Relaxed surfaces of Cu2MgSiSe3S (Pmn21)

Miller indices refer to the conventional cell with roughly a = 7.8 Å, b = 6.7 Å, c = 6.4 Å. A slab's termination, or an adsorbate's site, needn't be the most stable one. Unless it was free, the lattice is the bulk crystal's, which may come from another functional.

A (110) slab (12 Cu, 6 Mg, 6 S, 18 Se and 6 Si atoms), relaxed in r2SCAN+rVV10:
48
Lattice="6.3751 0 0 0 10.2887 0 0 0 28.5056" pbc="T T F"
Se 0.616 2.437 7.012
Se 4.052 10.097 7.534
Mg 2.918 2.027 7.956
Cu 6.305 0.432 8.066
Se 0.746 5.903 8.241
Si 0.009 3.836 8.719
S 4.206 3.882 8.783
Cu 2.941 5.688 8.94
S 1.05 9.39 9.445
Si 3.219 9.471 9.547
Cu 0.141 7.372 10.027
Se 4.09 7.425 10.03
Cu 3.214 3.003 10.638
Se 0.819 3.064 10.75
Mg 0.089 0.597 11.143
Se 3.874 0.685 11.166
Se 0.712 6.678 12.274
Mg 3.281 6.723 12.369
Se 4.036 4.254 12.58
Cu 0.057 4.377 12.66
Cu 3.247 10.15 13.351
Se 0.852 10.198 13.514
Si 0.008 8.115 13.911
S 4.233 8.225 14.026
S 1.046 3.455 14.48
Si 3.196 3.564 14.595
Se 4.039 1.481 14.991
Cu 0.059 1.529 15.155
Cu 3.244 7.302 15.845
Se 0.848 7.425 15.926
Mg 0.093 4.956 16.136
Se 3.9 5.001 16.231
Se 0.686 0.705 17.34
Mg 3.276 0.793 17.362
Se 4.006 8.615 17.755
Cu 0.026 8.676 17.867
Se 0.902 4.254 18.475
Cu 3.329 4.307 18.479
Si 0.031 2.208 18.959
S 4.238 2.289 19.06
Cu 6.129 5.991 19.566
S 1.019 7.797 19.722
Si 3.196 7.843 19.787
Se 3.934 5.776 20.264
Cu 3.117 0.959 20.44
Mg 6.106 9.653 20.549
Se 0.865 1.582 20.972
Se 3.804 9.242 21.494

A (010) slab (8 Cu, 4 Mg, 4 S, 12 Se and 4 Si atoms), relaxed in r2SCAN+rVV10:
32
Lattice="6.3751 0 0 0 7.8124 0 0 0 25.5807" pbc="T T F"
Se 3.957 1.828 7.059
Se 3.957 5.984 7.059
Cu 6.167 1.84 7.832
Cu 6.167 5.972 7.832
S 1.007 0 8.057
Si 3.202 0 8.183
Se 0.748 3.906 8.499
Mg 3.373 3.906 8.47
Mg 0.093 0 10.358
Se 3.877 0 10.386
Si 0.005 3.906 10.676
S 4.228 3.906 10.76
Cu 3.242 2.023 11.543
Cu 3.242 5.79 11.543
Se 0.847 2.069 11.736
Se 0.847 5.743 11.736
Se 4.035 1.837 13.845
Se 4.035 5.975 13.845
Cu 0.055 1.884 14.038
Cu 0.055 5.929 14.038
S 1.041 0 14.821
Si 3.193 0 14.905
Se 0.689 3.906 15.195
Mg 3.28 3.906 15.223
Mg 0.185 0 17.11
Se 3.936 0 17.082
Si 0.014 3.906 17.398
S 4.195 3.906 17.523
Cu 2.979 2.066 17.749
Cu 2.979 5.746 17.749
Se 0.77 2.078 18.522
Se 0.77 5.734 18.522

A (101) slab (24 Cu, 12 Mg, 12 S, 36 Se and 12 Si atoms), relaxed in r2SCAN+rVV10 with the first 44 atoms held:
96
Lattice="10.0834 0 0 0 13.39 0 0 0 29.1378" pbc="T T F"
Se 2.923 2.283 11.366
Se 7.965 4.412 11.366
Se 2.923 8.978 11.366
Se 7.965 11.107 11.366
Mg 5.002 0.925 12.099
Mg 10.044 5.77 12.099
Mg 5.002 7.62 12.099
Mg 10.044 12.465 12.099
S 9.449 1.321 12.828
S 4.407 5.374 12.828
S 9.449 8.016 12.828
S 4.407 12.069 12.828
Cu 1.444 2.115 13.247
Cu 6.485 4.58 13.247
Cu 1.444 8.81 13.247
Cu 6.485 11.275 13.247
Se 6.138 2.283 13.989
Se 1.096 4.412 13.989
Se 6.138 8.978 13.989
Se 1.096 11.107 13.989
Si 8.087 1.204 14.497
Si 3.046 5.491 14.497
Si 8.087 7.899 14.497
Si 3.046 12.186 14.497
Se 2.601 0.972 15.042
Se 7.643 5.723 15.042
Se 2.601 7.667 15.042
Se 7.643 12.418 15.042
Cu 4.592 2.115 15.816
Cu 9.634 4.58 15.816
Cu 4.592 8.81 15.816
Cu 9.634 11.275 15.816
Se 8.976 2.283 16.305
Se 3.934 4.412 16.305
Se 8.976 8.978 16.305
Se 3.934 11.107 16.305
Mg 0.972 0.925 17.039
Mg 6.013 5.77 17.039
Mg 0.972 7.62 17.039
Mg 6.013 12.465 17.039
S 5.418 1.321 17.768
S 0.377 5.374 17.768
S 5.418 8.016 17.768
S 0.377 12.069 17.768
S 8.111 4.506 7.795
S 3.07 8.884 7.795
S 3.412 0.713 7.887
S 8.454 12.677 7.887
Mg 8.205 1.861 8.181
Mg 3.163 11.529 8.181
Cu 10.006 4.961 8.795
Cu 4.964 8.429 8.795
Cu 4.979 2.024 8.875
Se 4.844 4.37 8.909
Se 9.886 9.02 8.909
Cu 10.021 11.366 8.875
Se 0.398 2.456 9.044
Se 5.44 10.934 9.044
Si 6.891 5.131 9.438
Si 1.849 8.259 9.438
Si 2.145 1.095 9.54
Si 7.187 12.294 9.54
Se 1.592 5.989 9.984
Se 6.634 7.401 9.984
Se 6.716 1.072 10.21
Se 1.674 12.318 10.21
Cu 8.935 2.29 10.88
Cu 3.522 4.666 10.864
Cu 8.564 8.724 10.864
Cu 3.893 11.1 10.88
Cu 2.557 4.825 18.233
Cu 7.599 8.565 18.233
Cu 7.603 1.917 18.266
Cu 2.561 11.473 18.266
Se 2.14 2.404 18.699
Se 7.182 10.986 18.699
Se 7.228 4.28 18.782
Se 2.187 9.109 18.782
Si 4.044 1.247 19.463
Si 9.146 5.306 19.479
Si 4.105 8.084 19.479
Si 9.086 12.143 19.463
Cu 0.139 2.183 19.985
Cu 5.18 11.207 19.985
Cu 5.355 4.386 20.133
Se 3.626 5.941 20.121
Se 8.668 7.449 20.121
Cu 0.314 9.004 20.133
Se 8.42 0.772 20.193
Se 3.378 12.618 20.193
Mg 2.364 3.818 20.902
Mg 7.406 9.572 20.902
Se 4.58 2.486 21.309
Se 9.935 4.202 21.302
Se 4.893 9.188 21.302
Se 9.621 10.904 21.309

A (120) slab (16 Cu, 8 Mg, 8 S, 24 Se and 8 Si atoms), relaxed in r2SCAN+rVV10:
64
Lattice="6.3751 0 0 0 16.9988 0 0 0 27.6518" pbc="T T F"
Se 4.04 0.675 7.146
Se 0.619 3.347 7.43
Cu 6.29 1.128 7.827
Mg 2.908 2.653 8.239
Se 3.996 14.29 8.567
S 1.041 16.415 8.693
Si 3.24 16.401 8.847
Cu 6.211 14.647 9.256
Si 0.006 4.167 9.478
S 4.204 4.188 9.568
Se 0.746 6.277 9.645
Se 3.988 10.549 10.145
Cu 2.955 5.892 10.223
Se 0.764 13.004 10.698
Mg 3.382 12.98 10.694
Mg 0.088 0.345 10.801
Se 3.865 0.382 10.847
Cu 6.198 10.824 10.877
Cu 3.223 2.756 11.053
Se 0.825 2.802 11.172
Se 4.091 7.285 11.738
Cu 0.141 7.149 11.791
S 1.045 9.252 11.84
Si 3.205 9.39 11.934
Si 0.016 13.89 12.685
Cu 3.254 15.982 12.72
S 4.241 13.943 12.765
Se 0.857 16 12.89
Se 4.045 3.417 13.259
Cu 0.071 3.493 13.389
Se 0.718 5.801 13.702
Mg 3.298 5.889 13.738
Mg 0.111 10.156 13.914
Se 3.906 10.245 13.949
Cu 3.258 12.552 14.263
Se 0.857 12.628 14.392
Se 4.045 0.045 14.762
Cu 0.067 0.064 14.932
S 1.053 2.102 14.887
Si 3.204 2.155 14.967
Si 0.018 6.655 15.718
S 4.232 6.794 15.812
Se 0.903 8.76 15.914
Cu 3.328 8.896 15.861
Se 4.012 13.243 16.479
Cu 0.036 13.289 16.599
Cu 3.011 5.221 16.775
Se 0.677 15.664 16.805
Mg 3.275 15.7 16.851
Se 3.951 3.041 16.954
Mg 0.195 3.066 16.958
Cu 6.142 10.153 17.429
Se 0.8 5.496 17.507
Se 3.933 9.768 18.007
S 1.017 11.857 18.084
Si 3.194 11.878 18.174
Cu 3.023 1.399 18.396
Si 0.052 16.643 18.805
S 4.229 16.629 18.959
Se 0.809 1.756 19.085
Mg 6.096 13.392 19.413
Cu 3.103 14.917 19.824
Se 3.807 12.698 20.222
Se 0.852 15.37 20.506

A (112) slab (16 Cu, 8 Mg, 8 S, 24 Se and 8 Si atoms), relaxed in r2SCAN+rVV10 with the first 24 atoms held:
64
Lattice="10.2887 0 0 -1.5756 12.0006 0 0 0 24.9386" pbc="T T F"
Se 7.233 6.889 10.452
Mg 8.111 11.439 10.48
Se 7.228 0.105 10.943
Se 3.724 5.732 11.017
Mg 7.924 4.475 11.084
Cu 4.309 10.095 11.265
Cu 4.523 3.527 11.621
Se 2.023 10.83 11.583
Se 0.095 4.601 11.886
Si 0.607 9.056 11.865
Si 0.783 2.452 12.244
Se 8.803 9.818 12.377
Cu 7.156 8.028 12.561
S 6.463 3.53 12.788
Cu 7.37 1.46 12.917
S 5.216 9.077 13.072
Se 2.876 2.582 13.152
Mg 3.755 7.132 13.181
Se 1.296 7.798 13.644
Se 9.656 1.425 13.717
Mg 3.568 0.168 13.785
Cu -0.047 5.788 13.966
Se 7.955 6.523 14.283
Cu -1.409 11.22 14.322
S 6.436 0.219 7.339
S 5.081 5.845 7.638
Se 0.601 11.182 7.724
Cu 6.814 11.402 7.683
Se 1.155 4.873 7.755
Cu 6.626 4.498 8.208
Se 8.649 10.196 8.198
Mg 3.427 4.204 8.47
Se 8.147 3.018 8.929
Mg 2.11 9.554 9.021
Si 6.58 1.321 9.088
Cu 0.688 3.1 9.052
Se 4.616 9.029 9.11
Si 5.094 6.86 9.515
Cu 8.827 8.284 9.494
Cu 2.818 0.317 9.675
Se 4.455 2.099 9.66
Cu 1.388 5.558 10.024
S 0.669 7.849 10.094
S 0.891 1.388 10.39
Se 6.018 0.266 14.478
Si 6.525 4.725 14.61
Se 4.335 5.345 14.995
Si 5.169 10.135 14.979
Cu 2.733 3.33 15.463
S 0.563 11.295 15.52
S 0.856 4.747 15.76
Cu 1.541 8.979 15.841
Mg 9.541 2.867 15.901
Se 7.194 10.469 15.951
Mg 8.319 8.242 16.068
Cu 5.614 1.826 16.164
Cu 3.645 7.075 16.41
Se 7.162 3.623 16.468
Se 3.801 9.357 16.622
Si 1.961 1.092 16.68
Si 1.575 6.408 16.962
Se 3.705 2.259 17.39
Se 0.051 8 17.544
Se 0.095 1.346 17.765

A (012) slab (16 Cu, 8 Mg, 8 S, 24 Se and 8 Si atoms), relaxed in r2SCAN+rVV10 with the first 24 atoms held:
64
Lattice="7.8124 0 0 0 14.8301 0 0 0 25.3912" pbc="T T F"
Cu 2.032 11.556 10.77
Cu 5.781 11.556 10.77
Se 0 12.871 10.874
S 3.906 12.699 11.322
Se 2.074 4.331 11.56
Se 5.738 4.331 11.56
Cu 1.874 1.915 11.829
Cu 5.938 1.915 11.829
Si 0 8.489 12.181
Mg 3.906 8.277 12.385
Se 1.832 9.824 12.475
Se 5.981 9.824 12.475
Se 3.906 1.167 12.916
S 0 1.624 13.065
Si 3.906 13.73 13.217
Mg 0 14.022 13.18
Cu 2.032 5.511 13.648
Cu 5.781 5.511 13.648
Se 0 6.827 13.752
S 3.906 6.654 14.2
Se 2.074 13.117 14.438
Se 5.738 13.117 14.438
Cu 1.874 10.701 14.707
Cu 5.938 10.701 14.707
Se 3.906 13.327 7.229
S 0 13.859 7.308
Se 0 4.51 7.634
Si 3.906 11.45 8.23
Cu 1.744 3.221 8.377
Cu 6.069 3.221 8.377
S 3.906 3.902 8.395
Mg 0 11.814 8.394
Se 2.043 10.259 8.559
Se 5.769 10.259 8.559
Si 0 14.656 9.211
Cu 1.961 8.149 9.53
Cu 5.851 8.149 9.53
Se 1.823 1.131 9.59
Se 5.989 1.131 9.59
Mg 3.906 14.479 9.552
Mg 0 4.983 10.069
Se 3.906 7.098 10.068
S 0 7.528 10.249
Si 3.906 4.772 10.273
Si 0 2.295 15.114
Se 1.909 3.565 15.24
Se 5.903 3.565 15.24
Mg 3.906 1.826 15.467
Se 3.906 10.036 15.708
S 0 10.634 15.891
Mg 0 8.166 16.043
Si 3.906 7.79 16.103
Cu 1.608 5.422 16.459
Cu 6.204 5.422 16.459
Cu 1.727 14.068 16.819
Cu 6.085 14.068 16.819
Se 0 0.899 16.876
Mg 3.906 12.428 16.984
S 3.906 0.164 17.119
Se 2.065 7.396 17.436
Se 5.748 7.396 17.436
Si 0 12.211 17.363
Se 1.843 12.373 18.58
Se 5.97 12.373 18.58

A (012) slab (16 Cu, 8 Mg, 8 S, 24 Se and 8 Si atoms), relaxed in r2SCAN+rVV10 with the first 24 atoms held:
64
Lattice="7.8124 0 0 0 14.8301 0 0 0 25.3912" pbc="T T F"
Cu 2.032 11.556 10.77
Cu 5.781 11.556 10.77
Se 0 12.871 10.874
S 3.906 12.699 11.322
Se 2.074 4.331 11.56
Se 5.738 4.331 11.56
Cu 1.874 1.915 11.829
Cu 5.938 1.915 11.829
Si 0 8.489 12.181
Mg 3.906 8.277 12.385
Se 1.832 9.824 12.475
Se 5.981 9.824 12.475
Se 3.906 1.167 12.916
S 0 1.624 13.065
Si 3.906 13.73 13.217
Mg 0 14.022 13.18
Cu 2.032 5.511 13.648
Cu 5.781 5.511 13.648
Se 0 6.827 13.752
S 3.906 6.654 14.2
Se 2.074 13.117 14.438
Se 5.738 13.117 14.438
Cu 1.874 10.701 14.707
Cu 5.938 10.701 14.707
Se 3.906 13.306 7.242
S 0 13.858 7.308
Se 0 4.518 7.643
Si 3.906 11.467 8.326
Cu 1.733 3.21 8.383
Cu 6.079 3.21 8.383
S 3.906 3.896 8.396
Mg 0 11.806 8.386
Se 2.033 10.249 8.548
Se 5.779 10.249 8.548
Si 0 14.65 9.211
Cu 1.959 8.152 9.533
Cu 5.853 8.152 9.533
Mg 3.906 14.472 9.536
Se 1.824 1.125 9.596
Se 5.989 1.125 9.596
Mg 0 4.99 10.082
Se 3.906 7.099 10.066
Si 3.906 4.776 10.273
S 0 7.524 10.255
Si 0 2.295 15.114
Se 1.908 3.567 15.241
Se 5.904 3.567 15.241
Mg 3.906 1.828 15.465
Se 3.906 10.036 15.709
S 0 10.635 15.892
Mg 0 8.166 16.041
Si 3.906 7.789 16.104
Cu 1.598 5.424 16.458
Cu 6.215 5.424 16.458
Cu 1.726 14.07 16.816
Cu 6.087 14.07 16.816
Se 0 0.9 16.877
Mg 3.906 12.429 16.978
S 3.906 0.165 17.117
Se 2.064 7.396 17.436
Se 5.749 7.396 17.436
Si 0 12.206 17.366
Se 1.843 12.378 18.578
Se 5.969 12.378 18.578

A (113) slab (24 Cu, 12 Mg, 12 S, 36 Se and 12 Si atoms), relaxed in r2SCAN+rVV10 with the first 35 atoms held:
96
Lattice="10.2887 0 0 2.7809 16.5298 0 0 0 25.8756" pbc="T T F"
Cu 10.242 2.612 10.862
Se 1.296 4.648 10.873
Cu 5.794 10.353 11.081
Si 6.539 1.49 11.284
Se 7.955 3.286 11.295
S 4.887 12.417 11.292
Se 11.589 11.422 11.497
Mg 1.992 8.937 11.726
Cu 2.8 0.362 11.803
Se 4.446 2.158 11.914
Se 8.08 10.188 11.865
Cu 8.88 7.914 12.101
Mg 12.468 15.906 12.268
S 0.86 1.313 12.479
Si 5.14 6.752 12.539
Se 4.451 8.931 12.538
Cu 8.666 14.452 12.823
Se 10.009 16.488 12.834
Cu 1.438 5.663 13.042
Si 4.964 13.329 13.245
S 10.82 7.726 13.252
Se 6.38 15.125 13.256
Se 7.233 6.731 13.457
Mg 7.924 4.246 13.687
Se 3.724 5.498 13.826
Cu 11.513 12.201 13.764
Se 2.871 13.997 13.875
Cu 4.523 3.223 14.062
Mg 8.111 11.216 14.229
S 9.573 13.152 14.439
Si 0.783 2.061 14.5
Se 10.383 4.24 14.499
Cu 4.309 9.761 14.784
Se 5.652 11.797 14.794
Cu 7.37 0.973 15.002
S 10.566 5.205 7.369
Se 6.162 12.717 7.389
Se 6.343 4.253 7.509
Se 2.525 11.669 7.674
Se 4.044 3.039 7.81
Cu 1.761 3.598 7.82
Si 4.649 11.382 8.169
Si 3.623 16.055 8.29
Mg 8.095 2.64 8.493
Cu 11.439 9.993 8.527
S 9.362 10.811 8.546
Se 10.56 1.844 8.58
Cu 4.492 1.033 8.823
Se 5.418 9.341 8.822
Si 10.751 6.05 9.228
S 6.669 0.688 9.289
Se 1.824 7.93 9.301
Mg 7.931 9.069 9.342
Cu 4.072 7.557 9.541
Cu 7.026 4.989 9.617
Se 5.651 16.105 9.556
Mg 6.364 13.678 9.729
Cu 10.367 15.229 9.775
Cu 3.098 12.425 9.881
Se 12.633 14.841 9.921
Se 8.678 6.729 9.99
Mg 3.716 3.97 10.195
Si 9.515 11.498 10.544
S 5.163 5.943 10.55
Se 8.795 13.662 10.585
S 6.47 3.062 15.221
Se 2.063 10.494 15.214
Si 10.961 8.652 15.255
Se 2.892 1.936 15.394
Se 8.78 9.248 15.725
Se 9.672 0.816 15.82
Cu 7.148 7.388 15.753
Mg 5.986 15.83 15.792
Cu 2.963 15.074 16.07
Se 8.57 15.975 16.174
Mg 3.692 6.527 16.271
S 5.248 8.444 16.336
Si 9.489 13.883 16.498
Cu 10.351 5.063 16.831
Se 1.285 7.224 16.863
Mg 3.038 12.459 16.889
Cu 2.629 3.411 17.213
Si 6.564 4.056 17.191
Se 8.031 5.784 17.238
Cu 5.877 12.491 17.269
S 4.747 14.503 17.32
Cu 7.997 10.648 17.437
Se 11.479 14.15 17.509
Cu 6.65 0.843 17.681
Mg 9.633 2.503 17.811
Se 4.504 4.722 17.91
Si 5.946 9.854 17.861
Se 8.173 12.848 18.025
S 1.002 3.98 18.535
Se 4.349 11.156 18.703
Se 7.308 2.629 18.858

A (013) slab (24 Cu, 12 Mg, 12 S, 36 Se and 12 Si atoms), relaxed in r2SCAN+rVV10 with the first 38 atoms held:
96
Lattice="7.8124 0 0 0 21.0724 0 0 0 26.2687" pbc="T T F"
Cu 1.874 2.02 10.944
Cu 5.938 2.02 10.944
Se 2.074 4.45 11.007
Se 5.738 4.45 11.007
Cu 2.032 11.715 11.211
Cu 5.781 11.715 11.211
Se 0 13.004 11.494
Se 3.906 1.13 11.918
S 3.906 12.771 11.914
Si 3.906 19.916 11.906
Mg 0 20.21 11.91
S 0 1.563 12.128
Si 0 8.484 12.19
Mg 3.906 8.246 12.363
Se 1.832 9.766 12.664
Se 5.981 9.766 12.664
Cu 1.874 16.711 12.969
Cu 5.938 16.711 12.969
Se 2.074 19.141 13.032
Se 5.738 19.141 13.032
Cu 2.032 5.334 13.236
Cu 5.781 5.334 13.236
Se 0 6.623 13.519
S 3.906 6.39 13.94
Si 3.906 13.534 13.932
Mg 0 13.829 13.936
Se 3.906 15.821 13.944
Si 0 2.103 14.216
S 0 16.254 14.153
Mg 3.906 1.865 14.389
Se 1.832 3.385 14.689
Se 5.981 3.385 14.689
Cu 1.874 10.33 14.995
Cu 5.938 10.33 14.995
Se 2.074 12.76 15.058
Se 5.738 12.76 15.058
Cu 2.032 20.025 15.262
Cu 5.781 20.025 15.262
Se 0 5.285 7.192
Si 0 0.142 7.637
Cu 1.657 3.769 7.718
Cu 6.155 3.769 7.718
S 3.906 4.446 7.804
Se 3.906 13.947 7.874
S 0 14.448 8.083
Se 1.72 1.553 8.556
Se 6.092 1.553 8.556
Si 3.906 11.936 8.577
Se 2.052 10.729 8.846
Se 5.76 10.729 8.846
Mg 0 12.27 8.892
Mg 3.906 0.546 9.101
Se 0 19.541 9.406
Cu 1.965 8.499 9.502
Cu 5.848 8.499 9.502
Mg 0 5.338 9.689
Si 3.906 5.062 9.789
Cu 1.903 18.31 9.763
Cu 5.91 18.31 9.763
S 3.906 19.273 9.841
Se 3.906 7.392 9.895
S 0 7.822 10.134
Si 0 14.959 10.079
Mg 3.906 14.677 10.357
Se 1.85 16.154 10.67
Se 5.962 16.154 10.67
Se 0 0.261 15.587
Se 3.906 9.491 15.876
S 3.906 0.036 15.988
Si 3.906 7.17 16.008
Mg 0 7.466 16.041
S 0 10.015 16.149
Si 0 16.638 16.294
Mg 3.906 16.11 16.596
Se 1.915 17.866 16.577
Se 5.897 17.866 16.577
Cu 1.83 4.066 17.057
Cu 5.983 4.066 17.057
Se 2.091 6.53 17.175
Se 5.721 6.53 17.175
Mg 3.906 11.625 17.479
Cu 1.737 13.335 17.557
Cu 6.076 13.335 17.557
Si 0 11.342 17.836
Se 0 14.969 17.801
Si 3.906 1.01 17.983
Mg 0 1.432 18.007
Se 3.906 3.277 17.954
S 3.906 14.199 17.96
Cu 1.655 19.613 17.967
Cu 6.158 19.613 17.967
S 0 3.779 18.242
Se 1.836 11.424 19.057
Se 5.976 11.424 19.057
Se 2.072 0.36 19.221
Se 5.74 0.36 19.221

A (011) slab (12 Cu, 6 Mg, 6 S, 18 Se and 6 Si atoms), relaxed in r2SCAN+rVV10 with the first 19 atoms held:
48
Lattice="7.8124 0 0 0 9.2447 0 0 0 28.1704" pbc="T T F"
Cu 1.874 5.937 11.777
Cu 5.938 5.937 11.777
Se 0 1.958 12.075
Cu 2.032 0.676 12.385
Cu 5.781 0.676 12.385
S 3.906 1.933 12.555
Se 3.906 5.564 13.042
S 0 6.045 13.041
Mg 0 3.769 13.908
Si 3.906 3.503 14.034
Se 1.832 8.805 14.545
Se 5.981 8.805 14.545
Si 0 7.445 14.682
Mg 3.906 7.307 14.941
Se 2.074 3.301 15.385
Se 5.738 3.301 15.385
Cu 1.874 1.089 16.394
Cu 5.938 1.089 16.394
Se 0 6.354 16.692
Se 7.812 7.112 7.119
S 3.898 6.67 8.013
Cu 6.133 6.025 8.247
Se 4.147 1.03 8.309
Cu 1.937 1.389 8.278
Cu 1.665 6.022 8.261
S 7.651 1.708 8.394
Mg 7.768 8.564 9.163
Si 3.919 8.254 9.391
Si 7.791 3.028 10.048
Se 1.852 4.353 9.959
Se 5.943 4.376 9.969
Mg 3.921 2.759 10.217
Se 5.749 8.144 10.798
Se 2.058 8.167 10.762
Cu 2.041 5.096 17.049
Cu 5.771 5.011 17.18
S 3.927 6.358 17.226
Se 3.91 0.625 17.505
S 0.006 1.193 17.546
Mg 3.655 3.049 18.135
Mg 0.103 8.188 18.577
Si 3.851 7.949 18.79
Si 0.088 2.524 19.24
Se 5.859 3.639 19.341
Se 1.676 4.139 19.287
Cu 6.057 5.847 19.665
Se 2.099 7.829 20.111
Se 5.761 8.037 20.071

A (001) slab (8 Cu, 4 Mg, 4 S, 12 Se and 4 Si atoms), relaxed in r2SCAN+rVV10 with the first 11 atoms held:
32
Lattice="6.695 0 0 0 7.8124 0 0 0 26.8754" pbc="T T F"
Si 5.491 0 12.501
Cu 2.115 2.032 12.545
Cu 2.115 5.781 12.545
Mg 5.77 3.906 12.594
Se 0.972 0 13.205
Se 4.412 1.832 13.34
Se 4.412 5.981 13.34
S 1.321 3.906 13.535
Cu 4.58 1.874 15.733
Si 1.204 3.906 15.689
Cu 4.58 5.938 15.733
S 1.241 3.906 7.038
Si 1.177 3.906 8.999
Mg 1.006 0 9.711
Cu 4.5 1.985 9.909
Cu 4.5 5.827 9.909
Se 5.757 3.906 10.012
Se 2.201 2.126 10.139
Se 2.201 5.687 10.139
S 5.378 0 10.336
Mg 0.872 0 15.809
Se 5.706 3.906 16.331
Se 2.279 2.064 16.5
Se 2.279 5.748 16.5
S 5.344 0 16.779
Cu 2.214 1.369 18.763
Mg 5.084 3.906 18.779
Cu 2.214 6.443 18.763
Si 5.404 0 18.965
Se 0.766 0 19.934
Se 4.293 1.788 19.875
Se 4.293 6.024 19.875

A (301) slab (20 Cu, 10 Mg, 10 S, 30 Se and 10 Si atoms), relaxed in r2SCAN+rVV10 with the first 30 atoms held:
80
Lattice="6.695 0 0 0 20.6593 0 0 0 26.0933" pbc="T T F"
Cu 2.115 9.608 10.922
Cu 4.58 19.938 10.922
Se 4.412 8.796 11.037
Se 2.283 19.126 11.037
Si 5.491 2.979 11.435
Si 1.204 13.309 11.435
Se 0.972 2.328 11.701
Se 5.723 12.657 11.701
Cu 4.58 6.598 11.982
Cu 2.115 16.928 11.982
Se 2.283 5.937 12.467
Se 4.412 16.267 12.467
Mg 5.77 10.272 12.675
Mg 0.925 20.602 12.675
S 1.321 9.401 13.031
S 5.374 19.73 13.031
Cu 2.115 3.707 13.332
Cu 4.58 14.036 13.332
Se 4.412 2.895 13.448
Se 2.283 13.224 13.448
Si 1.204 7.407 13.846
Si 5.491 17.736 13.846
Se 5.723 6.756 14.112
Se 0.972 17.085 14.112
Cu 4.58 0.696 14.392
Cu 2.115 11.026 14.392
Se 2.283 0.036 14.878
Se 4.412 10.365 14.878
Mg 5.77 4.37 15.086
Mg 0.925 14.7 15.086
Se 4.612 7.074 7.529
Se 2.083 17.403 7.529
S 1.597 0.217 7.854
S 5.098 10.546 7.854
Cu 2.504 7.535 8.144
Cu 4.191 17.865 8.144
Se 1.701 4.306 8.193
Se 4.994 14.636 8.193
Si 5.335 8.769 8.886
Si 1.36 19.098 8.886
Cu 3.271 2.904 9.004
Cu 3.808 5.335 8.954
Cu 3.424 13.234 9.004
Cu 2.887 15.665 8.954
Mg 0.642 2.026 9.054
Mg 6.053 12.356 9.054
Se 0.82 8.188 9.48
Se 5.875 18.517 9.48
Se 4.805 1.473 9.861
Se 1.89 11.802 9.861
Mg 0.943 5.724 10.21
Mg 5.752 16.054 10.21
S 5.324 4.957 10.606
S 1.371 15.286 10.606
S 1.34 3.533 15.455
S 5.355 13.863 15.455
Cu 4.636 8.168 15.827
Cu 2.059 18.498 15.827
Se 2.272 7.313 15.868
Se 4.423 17.643 15.868
Si 1.32 1.542 16.374
Si 5.375 11.872 16.374
Se 5.779 0.913 16.514
Se 0.916 11.242 16.514
Cu 1.627 5.236 17.003
Mg 0.574 8.829 16.984
Cu 5.068 15.565 17.003
Mg 6.121 19.159 16.984
Se 4.307 4.582 17.241
Se 2.388 14.912 17.241
Cu 4.213 2.285 17.567
Cu 2.482 12.614 17.567
Si 6.012 5.852 18.027
S 5.346 7.852 17.974
Si 0.683 16.182 18.027
S 1.349 18.181 17.974
Se 2.231 1.379 18.358
Se 4.464 11.709 18.358
Se 0.943 5.194 19.271
Se 5.752 15.523 19.271

A (103) slab (20 Cu, 10 Mg, 10 S, 30 Se and 10 Si atoms), relaxed in r2SCAN+rVV10 with the first 30 atoms held:
80
Lattice="6.695 0 0 0 24.2888 0 0 0 24.3035" pbc="T T F"
Cu 4.58 5.726 10.277
Cu 2.115 17.871 10.277
Se 5.723 3.593 10.38
Se 0.972 15.737 10.38
Mg 0.925 7.522 10.816
Mg 5.77 19.667 10.816
Se 2.283 5.324 10.992
Se 4.412 17.469 10.992
Cu 4.58 9.344 11.261
Cu 2.115 21.488 11.261
S 5.374 7.275 11.724
S 1.321 19.419 11.724
Si 1.204 11.316 11.752
Si 5.491 23.46 11.752
Se 2.283 9.328 12.081
Se 4.412 21.472 12.081
Cu 2.115 1.12 12.328
Cu 4.58 13.265 12.328
Se 5.723 11.131 12.431
Se 0.972 23.276 12.431
Mg 5.77 2.916 12.867
Mg 0.925 15.061 12.867
Se 4.412 0.719 13.042
Se 2.283 12.863 13.042
Cu 2.115 4.738 13.312
Cu 4.58 16.882 13.312
S 1.321 2.669 13.775
Si 5.491 6.71 13.803
S 5.374 14.814 13.775
Si 1.204 18.854 13.803
S 1.203 4.169 7.549
S 5.492 16.314 7.549
Se 4.418 5.973 7.784
Se 2.277 18.118 7.784
Cu 2.089 6.152 7.979
Cu 4.606 18.297 7.979
Se 0.895 8.13 8.239
Se 5.8 20.274 8.239
Si 5.367 7.769 8.551
Se 4.318 9.766 8.635
Si 1.328 19.913 8.551
Se 2.377 21.911 8.635
Si 1.183 3.807 9.555
Cu 2.146 9.687 9.564
S 1.233 11.799 9.635
Si 5.512 15.951 9.555
Cu 4.549 21.832 9.564
S 5.462 23.943 9.635
Cu 4.586 1.68 9.811
Mg 5.526 11.719 9.825
Cu 2.109 13.825 9.811
Mg 1.169 23.863 9.825
Se 2.273 1.802 10.002
Se 4.421 13.947 10.002
Se 4.407 4.706 14.025
Se 2.288 16.851 14.025
Se 0.965 6.544 14.484
Se 5.73 18.689 14.484
Cu 2.149 8.768 14.573
Cu 4.546 20.912 14.573
Se 4.381 8.123 15.137
Se 2.314 20.267 15.137
Mg 5.745 10.321 15.161
Mg 0.95 22.466 15.161
Cu 4.809 0.16 15.407
Cu 1.886 12.304 15.407
Si 1.414 1.862 15.903
Mg 0.347 4.462 15.855
S 1.233 10.23 15.9
Si 5.281 14.006 15.903
Mg 6.348 16.607 15.855
S 5.462 22.375 15.9
Cu 4.507 3.456 16
Cu 2.188 15.6 16
Se 4.207 12.098 16.175
Se 2.488 24.243 16.175
Se 5.954 1.847 16.731
Se 0.741 13.992 16.731
Se 2.393 3.533 17.102
Se 4.302 15.677 17.102
